Relaxed structures: F-43m CuCl(100) on R-3c LaAlO3(01-12)

2 cells of CuCl(100) on 1 of LaAlO3(01-12), with [001] along [01-1-1]; the film is strained by +0.4% and +0.2% in the plane and −0.4% along its normal. The learned potential PET-MAD placed the film on the substrate, for up to three pairs of terminations. DFT then relaxed up to 6 Å on each side of the interface, with the rest of the substrate held and the rest of the film rigid, and the same atoms of each slab alone.

The interface (10 Al, 18 Cl, 18 Cu, 10 La and 30 O atoms), relaxed in r2SCAN+rVV10:
86
Lattice="5.3394 0 0 0 5.3496 0 0 0 57.6" pbc="T T F"
O 5.307 0.325 7.215
La 5.307 2.429 7.487
O 1.272 3.896 9.007
O 3.967 3.921 8.998
Al 5.299 5.266 9.007
O 1.316 1.389 9.248
O 3.975 1.41 9.251
Al 2.634 2.71 9.332
La 2.624 0.03 10.947
O 5.309 5.194 10.978
La 5.296 2.684 11.072
O 2.642 2.849 11.1
O 3.899 1.262 12.82
O 1.229 1.413 12.82
Al 5.309 0 12.926
Al 2.639 2.675 12.926
O 4.049 3.937 13.033
O 1.38 4.087 13.033
La 2.644 0 14.816
O 5.314 0.15 14.816
O 2.644 2.524 14.816
La 5.314 2.675 14.816
O 1.239 3.937 16.599
O 3.909 4.087 16.599
Al 5.319 0 16.705
Al 2.649 2.675 16.705
O 1.39 1.262 16.812
O 4.06 1.413 16.812
La 2.654 0 18.595
La 5.324 2.675 18.595
O 2.654 2.825 18.595
O 5.324 5.199 18.595
O 3.919 1.262 20.378
O 1.249 1.413 20.378
Al 2.659 2.68 20.468
Al 5.328 5.345 20.486
O 4.066 3.942 20.577
O 1.4 4.093 20.59
O 2.656 2.553 22.338
La 5.338 2.669 22.324
O 5.328 0.114 22.395
La 2.667 5.34 22.463
Al 2.665 2.663 24.149
O 1.294 3.953 24.203
O 4.012 3.971 24.195
Al 5.33 0.013 24.297
O 1.319 1.385 24.33
O 4.03 1.408 24.32
La 0.001 2.676 25.905
O 5.305 5.29 26.252
Cl 2.676 2.848 26.921
Cu 3.948 0.033 27.529
Cu 1.263 5.3 27.578
Cl 0.018 2.608 29.011
Cl 2.612 0.237 29.244
Cu 4.513 4.449 29.864
Cu 1.231 2.098 30.816
Cl 0.151 0.219 31.64
Cl 2.998 3.053 31.678
Cu 4.173 1.566 32.959
Cu 1.504 4.24 32.959
Cl 2.838 0.228 34.285
Cl 0.169 2.903 34.285
Cu 1.504 1.566 35.612
Cu 4.173 4.24 35.612
Cl 0.169 0.228 36.939
Cl 2.838 2.903 36.939
Cu 4.173 1.566 38.266
Cu 1.504 4.24 38.266
Cl 2.838 0.228 39.593
Cl 0.169 2.903 39.593
Cu 1.504 1.566 40.92
Cu 4.173 4.24 40.92
Cl 0.169 0.228 42.247
Cl 2.838 2.903 42.247
Cu 4.173 1.566 43.574
Cu 1.504 4.24 43.574
Cl 2.839 0.228 44.902
Cl 0.167 2.905 44.864
Cu 1.474 1.59 46.232
Cu 4.211 4.224 46.238
Cl 0.17 0.235 47.545
Cl 2.835 2.912 47.527
Cu 4.622 2.035 48.63
Cu 1.061 3.794 48.636
Cl 0.167 2.916 50.421

The strained slab of F-43m CuCl(100) alone (18 Cl and 18 Cu atoms), relaxed in r2SCAN+rVV10:
36
Lattice="5.3394 0 0 0 5.3496 0 0 0 38.4" pbc="T T F"
Cl 3.004 3.128 7.109
Cu 3.303 1.701 8.716
Cu 1.558 3.403 8.697
Cl 2.773 5.341 9.938
Cl 5.208 2.904 9.951
Cu 1.604 1.725 10.79
Cu 4.183 4.343 11.548
Cl 0.267 0.388 12.514
Cl 2.745 2.871 12.516
Cu 4.14 1.594 13.826
Cu 1.47 4.269 13.826
Cl 2.805 0.257 15.153
Cl 0.136 2.931 15.153
Cu 1.47 1.594 16.48
Cu 4.14 4.269 16.48
Cl 0.136 0.257 17.807
Cl 2.805 2.931 17.807
Cu 4.14 1.594 19.134
Cu 1.47 4.269 19.134
Cl 2.805 0.257 20.461
Cl 0.136 2.931 20.461
Cu 1.47 1.594 21.788
Cu 4.14 4.269 21.788
Cl 0.136 0.257 23.115
Cl 2.805 2.931 23.115
Cu 4.14 1.594 24.442
Cu 1.47 4.269 24.442
Cl 0.134 2.933 25.731
Cl 2.806 0.257 25.769
Cu 1.441 1.619 27.1
Cu 4.178 4.253 27.105
Cl 0.137 0.264 28.413
Cl 2.802 2.94 28.395
Cu 4.589 2.063 29.497
Cu 1.028 3.823 29.503
Cl 0.134 2.945 31.288

The interface (10 Al, 18 Cl, 18 Cu, 10 La and 30 O atoms), relaxed in r2SCAN+rVV10:
86
Lattice="5.3394 0 0 0 5.3496 0 0 0 56" pbc="T T F"
O 5.307 0.325 6.722
La 5.307 2.429 6.995
O 1.272 3.896 8.515
O 3.967 3.921 8.505
Al 5.299 5.266 8.515
O 1.316 1.389 8.756
O 3.975 1.41 8.758
Al 2.634 2.71 8.839
La 2.624 0.03 10.455
O 5.309 5.194 10.486
La 5.296 2.684 10.58
O 2.642 2.849 10.608
O 3.899 1.262 12.328
O 1.229 1.413 12.328
Al 5.309 0 12.434
Al 2.639 2.675 12.434
O 4.049 3.937 12.54
O 1.38 4.087 12.54
La 2.644 0 14.324
O 5.314 0.15 14.324
O 2.644 2.524 14.324
La 5.314 2.675 14.324
O 1.239 3.937 16.107
O 3.909 4.087 16.107
Al 5.319 0 16.213
Al 2.649 2.675 16.213
O 1.39 1.262 16.319
O 4.06 1.413 16.319
La 2.654 0 18.103
La 5.324 2.675 18.103
O 2.654 2.825 18.103
O 5.324 5.199 18.103
O 3.919 1.262 19.886
O 1.249 1.413 19.886
Al 5.33 0.006 20.004
Al 2.658 2.676 19.972
O 4.067 3.948 20.108
O 1.398 4.096 20.11
O 2.644 2.51 21.822
O 0.007 0.162 21.938
La 0.005 2.681 21.855
La 2.667 5.34 21.972
Al 2.682 2.669 23.593
O 3.996 3.977 23.633
O 1.337 3.963 23.704
Al 5.321 0.04 23.87
O 1.351 1.424 23.925
O 4.041 1.472 23.895
La 0.064 2.769 25.47
O 5.243 5.128 25.68
Cu 3.773 5.091 26.769
Cl 1.988 4.506 27.806
Cl 4.68 1.849 28.131
Cu 3.594 3.616 29.116
Cu 0.959 0.627 29.261
Cl 2.223 2.045 30.516
Cl 4.89 4.686 30.625
Cu 3.451 0.676 31.872
Cu 0.877 3.259 31.899
Cl 4.839 1.986 33.21
Cl 2.17 4.661 33.21
Cu 0.835 0.649 34.537
Cu 3.504 3.323 34.537
Cl 2.17 1.986 35.863
Cl 4.839 4.661 35.863
Cu 3.504 0.649 37.191
Cu 0.835 3.323 37.191
Cl 4.839 1.986 38.517
Cl 2.17 4.661 38.517
Cu 0.835 0.649 39.844
Cu 3.504 3.323 39.844
Cl 2.17 1.986 41.171
Cl 4.839 4.661 41.171
Cu 3.504 0.649 42.498
Cu 0.835 3.323 42.498
Cl 4.839 1.986 43.825
Cl 2.17 4.661 43.825
Cu 3.518 3.329 45.129
Cu 0.836 0.648 45.182
Cl 2.159 2.028 46.452
Cl 4.807 4.677 46.462
Cu 3.259 0.656 47.9
Cu 0.837 3.549 47.905
Cu 0.988 0.481 49.092
Cl 4.84 1.984 49.074
Cl 2.495 4.343 49.288

The strained slab of F-43m CuCl(100) alone (18 Cl and 18 Cu atoms), relaxed in r2SCAN+rVV10:
36
Lattice="5.3394 0 0 0 5.3496 0 0 0 34.56" pbc="T T F"
Cl 2.111 4.392 6.545
Cl 5.112 2.04 6.55
Cu 3.576 0.576 6.679
Cu 1.332 0.779 7.843
Cu 3.362 2.826 7.816
Cl 4.845 4.679 9.045
Cl 2.147 2.027 9.539
Cu 3.714 0.452 10.621
Cu 0.588 3.582 10.667
Cl 4.841 1.999 11.933
Cl 2.171 4.674 11.933
Cu 0.837 0.661 13.26
Cu 3.506 3.336 13.26
Cl 2.171 1.999 14.587
Cl 4.841 4.674 14.587
Cu 3.506 0.661 15.914
Cu 0.837 3.336 15.914
Cl 4.841 1.999 17.241
Cl 2.171 4.674 17.241
Cu 0.837 0.661 18.568
Cu 3.506 3.336 18.568
Cl 2.171 1.999 19.895
Cl 4.841 4.674 19.895
Cu 3.506 0.661 21.222
Cu 0.837 3.336 21.222
Cl 4.841 1.999 22.549
Cl 2.171 4.674 22.549
Cu 0.837 0.66 23.906
Cu 3.52 3.342 23.853
Cl 2.161 2.041 25.175
Cl 4.809 4.69 25.185
Cu 3.261 0.668 26.623
Cu 0.839 3.562 26.629
Cu 0.99 0.493 27.815
Cl 4.841 1.996 27.798
Cl 2.497 4.355 28.012
